Relaxed structures: Li2BaSiTe4

Films of Li2BaSiTe4 with (100) faces were cut to different thicknesses. Each has the bulk's composition, and bare surfaces. Indices refer to the conventional cell of the ordered crystal (I-42m). The in-plane lattice was held at the bulk's, and all atoms relaxed.

The (100) surface of Li2BaSiTe4 (I-42m), 3.7 Å film, relaxed in HSE06:
8
Lattice="7.5244 0 0 0 8.9271 0 0 0 15.9264" pbc="T T F"
Te 2.294 1.552 6.593
Te 5.231 7.375 6.593
Si 3.762 0 7.963
Li 0 1.483 7.963
Ba 3.762 4.464 7.963
Li 0 7.444 7.963
Te 5.231 1.552 9.333
Te 2.294 7.375 9.333

The (100) surface of Li2BaSiTe4 (I-42m), 3.7 Å film, relaxed in PBEsol:
8
Lattice="7.4893 0 0 0 8.6541 0 0 0 15.9264" pbc="T T F"
Te 2.274 1.517 6.561
Te 5.215 7.137 6.561
Si 3.745 0 7.963
Li 0 1.466 7.963
Ba 3.745 4.327 7.963
Li 0 7.188 7.963
Te 5.215 1.517 9.365
Te 2.274 7.137 9.365

The (100) surface of Li2BaSiTe4 (I-42m), 3.7 Å film, relaxed in r2SCAN:
8
Lattice="7.5665 0 0 0 8.9206 0 0 0 15.9264" pbc="T T F"
Te 2.307 1.549 6.582
Te 5.26 7.372 6.582
Si 3.783 0 7.963
Li 0 1.493 7.963
Ba 3.783 4.46 7.963
Li 0 7.428 7.963
Te 5.26 1.549 9.345
Te 2.307 7.372 9.345

The (100) surface of Li2BaSiTe4 (I-42m), 7.5 Å film, relaxed in HSE06:
16
Lattice="7.5244 0 0 0 8.9271 0 0 0 19.671" pbc="T T F"
Te 2.48 1.641 6.334
Te 5.044 7.286 6.334
Si 3.762 0 7.69
Ba 3.762 4.464 7.909
Li 0.648 1.611 8.327
Li 6.876 7.316 8.327
Te 5.427 1.309 9.151
Te 2.097 7.618 9.151
Te 1.665 3.154 10.52
Te 5.86 5.773 10.52
Li 4.41 2.853 11.344
Li 3.114 6.074 11.344
Ba 0 0 11.762
Si 0 4.464 11.981
Te 6.242 2.822 13.337
Te 1.282 6.105 13.337

The (100) surface of Li2BaSiTe4 (I-42m), 7.5 Å film, relaxed in PBEsol:
16
Lattice="7.4893 0 0 0 8.6541 0 0 0 19.671" pbc="T T F"
Te 2.458 1.62 6.301
Te 5.032 7.034 6.301
Si 3.745 0 7.67
Ba 3.745 4.327 7.938
Li 0.694 1.506 8.339
Li 6.795 7.148 8.339
Te 5.428 1.287 9.145
Te 2.061 7.367 9.145
Te 1.683 3.04 10.526
Te 5.806 5.614 10.526
Li 4.438 2.821 11.332
Li 3.051 5.833 11.332
Ba 0 0 11.733
Si 0 4.327 12.001
Te 6.202 2.707 13.37
Te 1.287 5.947 13.37

The (100) surface of Li2BaSiTe4 (I-42m), 7.5 Å film, relaxed in r2SCAN:
16
Lattice="7.5665 0 0 0 8.9206 0 0 0 19.671" pbc="T T F"
Te 2.499 1.641 6.306
Te 5.068 7.28 6.306
Si 3.783 0 7.67
Ba 3.783 4.46 7.902
Li 0.667 1.603 8.32
Li 6.9 7.318 8.32
Te 5.463 1.307 9.143
Te 2.103 7.614 9.143
Te 1.68 3.153 10.528
Te 5.886 5.767 10.528
Li 4.45 2.858 11.351
Li 3.116 6.063 11.351
Ba 0 0 11.769
Si 0 4.46 12.001
Te 6.282 2.819 13.365
Te 1.284 6.101 13.365

The (100) surface of Li2BaSiTe4 (I-42m), 11.2 Å film, relaxed in HSE06:
24
Lattice="7.5244 0 0 0 8.9271 0 0 0 23.4156" pbc="T T F"
Te 2.459 1.626 6.345
Te 5.065 7.302 6.345
Si 3.762 0 7.711
Ba 3.762 4.464 7.988
Li 0.42 1.65 8.143
Li 7.105 7.277 8.143
Te 5.326 1.344 9.22
Te 2.199 7.583 9.22
Te 1.498 3.02 10.301
Te 6.026 5.907 10.301
Ba 0 0 11.708
Li 3.762 2.129 11.708
Si 0 4.464 11.708
Li 3.762 6.799 11.708
Te 6.026 3.02 13.114
Te 1.498 5.907 13.114
Te 2.199 1.344 14.196
Te 5.326 7.583 14.196
Li 7.105 1.65 15.273
Li 0.42 7.277 15.273
Ba 3.762 4.464 15.428
Si 3.762 0 15.705
Te 5.065 1.626 17.071
Te 2.459 7.302 17.071

The (100) surface of Li2BaSiTe4 (I-42m), 11.2 Å film, relaxed in PBEsol:
24
Lattice="7.4893 0 0 0 8.6541 0 0 0 23.4156" pbc="T T F"
Te 2.445 1.605 6.329
Te 5.044 7.049 6.329
Si 3.745 0 7.714
Ba 3.745 4.327 8.022
Li 0.448 1.552 8.156
Li 7.041 7.102 8.156
Te 5.326 1.313 9.244
Te 2.163 7.341 9.244
Te 1.512 2.901 10.293
Te 5.977 5.754 10.293
Ba 0 0 11.708
Li 3.745 2.018 11.708
Si 0 4.327 11.708
Li 3.745 6.636 11.708
Te 5.977 2.901 13.123
Te 1.512 5.754 13.123
Te 2.163 1.313 14.172
Te 5.326 7.341 14.172
Li 7.041 1.552 15.26
Li 0.448 7.102 15.26
Ba 3.745 4.327 15.394
Si 3.745 0 15.702
Te 5.044 1.605 17.087
Te 2.445 7.049 17.087

The (100) surface of Li2BaSiTe4 (I-42m), 11.2 Å film, relaxed in r2SCAN:
24
Lattice="7.5665 0 0 0 8.9206 0 0 0 23.4156" pbc="T T F"
Te 2.477 1.622 6.311
Te 5.09 7.298 6.311
Si 3.783 0 7.688
Ba 3.783 4.46 7.972
Li 0.425 1.657 8.119
Li 7.142 7.263 8.119
Te 5.359 1.343 9.208
Te 2.207 7.577 9.208
Te 1.508 3.021 10.292
Te 6.059 5.9 10.292
Ba 0 0 11.708
Li 3.783 2.126 11.708
Si 0 4.46 11.708
Li 3.783 6.794 11.708
Te 6.059 3.021 13.124
Te 1.508 5.9 13.124
Te 2.207 1.343 14.208
Te 5.359 7.577 14.208
Li 7.142 1.657 15.297
Li 0.425 7.263 15.297
Ba 3.783 4.46 15.444
Si 3.783 0 15.728
Te 5.09 1.622 17.104
Te 2.477 7.298 17.104

The (100) surface of Li2BaSiTe4 (I-42m), 15.0 Å film, relaxed in HSE06:
32
Lattice="7.5244 0 0 0 8.9271 0 0 0 27.1601" pbc="T T F"
Te 2.467 1.624 6.347
Te 5.057 7.303 6.347
Si 3.762 0 7.718
Ba 3.762 4.464 7.97
Li 0.46 1.633 8.173
Li 7.065 7.295 8.173
Te 5.353 1.336 9.214
Te 2.172 7.591 9.214
Te 1.52 3.049 10.306
Te 6.004 5.879 10.306
Li 3.887 2.185 11.63
Li 3.637 6.742 11.63
Si 0 4.464 11.72
Ba 0 0 11.758
Te 6.119 2.991 13.178
Te 1.406 5.936 13.178
Te 2.356 1.472 13.982
Te 5.168 7.455 13.982
Si 3.762 0 15.44
Ba 3.762 4.464 15.402
Li 0.125 2.278 15.53
Li 7.4 6.649 15.53
Te 5.283 1.415 16.854
Te 2.242 7.512 16.854
Te 1.59 3.127 17.946
Te 5.934 5.8 17.946
Li 4.222 2.831 18.987
Li 3.303 6.096 18.987
Ba 0 0 19.19
Si 0 4.464 19.442
Te 6.229 2.84 20.814
Te 1.295 6.087 20.814

The (100) surface of Li2BaSiTe4 (I-42m), 15.0 Å film, relaxed in PBEsol:
32
Lattice="7.4893 0 0 0 8.6541 0 0 0 27.1601" pbc="T T F"
Te 2.451 1.603 6.34
Te 5.038 7.052 6.34
Si 3.745 0 7.731
Ba 3.745 4.327 8.017
Li 0.483 1.544 8.192
Li 7.006 7.11 8.192
Te 5.355 1.311 9.241
Te 2.135 7.343 9.241
Te 1.532 2.93 10.314
Te 5.957 5.724 10.314
Li 3.884 2.105 11.639
Li 3.606 6.549 11.639
Si 0 4.327 11.742
Ba 0 0 11.759
Te 6.073 2.872 13.215
Te 1.416 5.782 13.215
Te 2.328 1.455 13.945
Te 5.161 7.2 13.945
Si 3.745 0 15.418
Ba 3.745 4.327 15.402
Li 0.139 2.222 15.521
Li 7.35 6.432 15.521
Te 5.276 1.397 16.846
Te 2.213 7.257 16.846
Te 1.61 3.016 17.919
Te 5.879 5.638 17.919
Li 4.228 2.783 18.968
Li 3.262 5.871 18.968
Ba 0 0 19.143
Si 0 4.327 19.429
Te 6.196 2.724 20.82
Te 1.294 5.93 20.82

The (100) surface of Li2BaSiTe4 (I-42m), 15.0 Å film, relaxed in r2SCAN:
32
Lattice="7.5665 0 0 0 8.9206 0 0 0 27.1601" pbc="T T F"
Te 2.486 1.622 6.301
Te 5.08 7.298 6.301
Si 3.783 0 7.682
Ba 3.783 4.46 7.944
Li 0.472 1.633 8.142
Li 7.095 7.288 8.142
Te 5.387 1.334 9.19
Te 2.179 7.587 9.19
Te 1.53 3.051 10.287
Te 6.036 5.87 10.287
Li 3.908 2.184 11.618
Li 3.658 6.737 11.618
Ba 0 0 11.746
Si 0 4.46 11.713
Te 6.149 2.992 13.178
Te 1.417 5.929 13.178
Te 2.366 1.469 13.982
Te 5.2 7.452 13.982
Si 3.783 0 15.447
Ba 3.783 4.46 15.414
Li 0.125 2.277 15.542
Li 7.442 6.644 15.542
Te 5.313 1.409 16.873
Te 2.253 7.511 16.873
Te 1.604 3.126 17.97
Te 5.963 5.794 17.97
Li 4.255 2.828 19.018
Li 3.311 6.093 19.018
Ba 0 0 19.216
Si 0 4.46 19.478
Te 6.269 2.838 20.859
Te 1.297 6.083 20.859
